Relaxed surfaces of MgPdSn (F-43m)

Miller indices refer to the conventional cell with roughly a = 6.3 Å. A slab's termination, or an adsorbate's site, needn't be the most stable one. Unless it was free, the lattice is the bulk crystal's, which may come from another functional.

A (111) slab (4 Mg, 4 Pd and 4 Sn atoms), relaxed in r2SCAN with the first 6 atoms held:
12
Lattice="4.4548 0 0 -2.2274 3.858 0 0 0 27.0507" pbc="T T F"
Sn 2.227 1.286 10.797
Pd 0 0 11.707
Mg 0 2.572 12.616
Sn 0 0 14.435
Pd 0 2.572 15.344
Mg 2.227 1.286 16.253
Sn 0 2.572 7.261
Pd 2.227 1.286 8.07
Mg 0 0 9.024
Sn 0 2.572 18.099
Pd 2.227 1.286 18.925
Mg 0 0 19.659

A (110) slab (7 Mg, 7 Pd and 7 Sn atoms), relaxed in r2SCAN:
21
Lattice="4.4548 0 0 0 6.3001 0 0 0 27.6844" pbc="T T F"
Sn 0 3.111 7.156
Mg 0 0.073 7.304
Pd 2.227 1.653 7.293
Pd 0 4.682 9.341
Mg 2.227 3.148 9.448
Sn 2.227 6.294 9.408
Pd 2.227 1.555 11.647
Sn 0 3.144 11.612
Mg 0 6.28 11.594
Mg 2.227 3.15 13.842
Pd 0 4.729 13.842
Sn 2.227 6.265 13.842
Pd 2.227 1.555 16.037
Sn 0 3.144 16.072
Mg 0 6.28 16.09
Mg 2.227 3.148 18.236
Pd 0 4.682 18.344
Sn 2.227 6.294 18.277
Mg 0 0.073 20.38
Pd 2.227 1.653 20.391
Sn 0 3.111 20.529

A (331) slab (10 Mg, 10 Pd and 10 Sn atoms), relaxed in r2SCAN with the first 12 atoms held:
30
Lattice="4.4548 0 0 2.2274 9.709 0 0 0 28.0507" pbc="T T F"
Sn 4.455 4.088 11.496
Pd 2.227 2.555 11.857
Mg 4.455 1.022 12.219
Sn 2.227 7.665 12.941
Pd 4.455 6.132 13.303
Mg 2.227 4.599 13.664
Sn 2.227 1.533 14.387
Pd 0 0 14.748
Mg 4.455 8.176 15.109
Sn 4.455 5.11 15.832
Pd 2.227 3.577 16.193
Mg 4.455 2.044 16.555
Sn 4.455 3.006 7.235
Pd 2.227 1.616 7.629
Mg 4.455 0.026 7.958
Sn 2.227 6.615 8.622
Pd 4.455 5.104 8.935
Mg 2.227 3.614 9.375
Sn 2.227 0.515 10.055
Pd 2.227 8.66 10.399
Mg 4.455 7.121 10.779
Sn 2.227 8.678 17.272
Pd 4.455 7.136 17.666
Mg 2.227 5.621 17.976
Sn 2.227 2.561 18.769
Pd 4.455 1.049 19.006
Mg 4.455 9.241 19.347
Sn 4.455 6.243 20.233
Pd 2.227 4.752 20.426
Mg 4.455 3.257 20.568

A (211) slab (20 Mg, 20 Pd and 20 Sn atoms), relaxed in r2SCAN with the first 24 atoms held:
60
Lattice="8.9096 0 0 0 10.912 0 0 0 25.8939" pbc="T T F"
Mg 2.227 0 11.018
Mg 6.682 0 11.018
Sn 2.227 5.456 11.018
Sn 6.682 5.456 11.018
Pd 2.227 8.184 11.018
Pd 6.682 8.184 11.018
Sn 0 1.819 12.304
Sn 4.455 1.819 12.304
Pd 0 4.547 12.304
Pd 4.455 4.547 12.304
Mg 0 7.275 12.304
Mg 4.455 7.275 12.304
Pd 2.227 0.909 13.59
Pd 6.682 0.909 13.59
Mg 2.227 3.637 13.59
Mg 6.682 3.637 13.59
Sn 2.227 9.093 13.59
Sn 6.682 9.093 13.59
Mg 0 0 14.876
Mg 4.455 0 14.876
Sn 0 5.456 14.876
Sn 4.455 5.456 14.876
Pd 0 8.184 14.876
Pd 4.455 8.184 14.876
Sn 0 5.562 7.325
Sn 4.455 5.56 7.316
Pd 0 8.276 7.354
Pd 4.455 8.273 7.36
Mg 2.235 10.096 7.866
Mg 6.674 10.096 7.866
Pd 2.225 4.586 8.441
Pd 6.684 4.586 8.441
Sn 2.228 1.959 8.509
Sn 6.682 1.959 8.509
Mg 2.228 7.231 8.481
Mg 6.681 7.231 8.481
Pd 0 0.861 9.632
Pd 4.455 0.854 9.617
Mg 0 3.619 9.755
Mg 4.455 3.619 9.758
Sn 0 9.081 9.823
Sn 4.455 9.081 9.83
Mg 2.257 7.274 16.077
Mg 6.652 7.274 16.077
Sn 2.243 1.772 16.187
Sn 6.666 1.772 16.187
Pd 2.226 4.51 16.17
Pd 6.684 4.51 16.17
Mg 0 3.356 17.244
Mg 4.455 3.563 17.308
Pd 0 0.695 17.379
Pd 4.455 0.829 17.397
Sn 0 8.857 17.538
Sn 4.455 9.002 17.492
Sn 1.531 5.533 18.545
Sn 7.378 5.533 18.545
Mg 2.227 10.723 18.454
Mg 6.683 10.723 18.454
Pd 2.277 8.032 18.64
Pd 6.633 8.032 18.64
